Relaxed structures from a DFT study of gaseous AsF3; name: arsenic trifluoride

They can include metastable forms and fragments. An ion may have rearranged or come apart. Learned potentials proposed many of the starting structures.

The neutral form of AsF3 (1 As and 3 F atoms, singlet), relaxed in ωB97X-D3(BJ):
4
pbc="F F F"
As 0.16 0.473 0.436
F 1.376 -0.415 -0.39
F -0.772 0.835 -0.961
F -0.764 -0.893 0.915

The cation of AsF3 (1 As and 3 F atoms, charge +1, doublet), relaxed in ωB97X-D3(BJ):
4
pbc="F F F"
As 0.327 -0.151 0.294
F 0.785 1.242 -0.478
F -0.011 -1.267 -0.884
F -1.102 0.176 1.067

The anion of AsF3 (1 As and 3 F atoms, charge -1, doublet), relaxed in ωB97X-D3(BJ):
4
pbc="F F F"
As -0.012 0.374 0.348
F 0.03 -0.925 -0.859
F -0.021 1.581 -1.15
F 0.002 -1.03 1.661
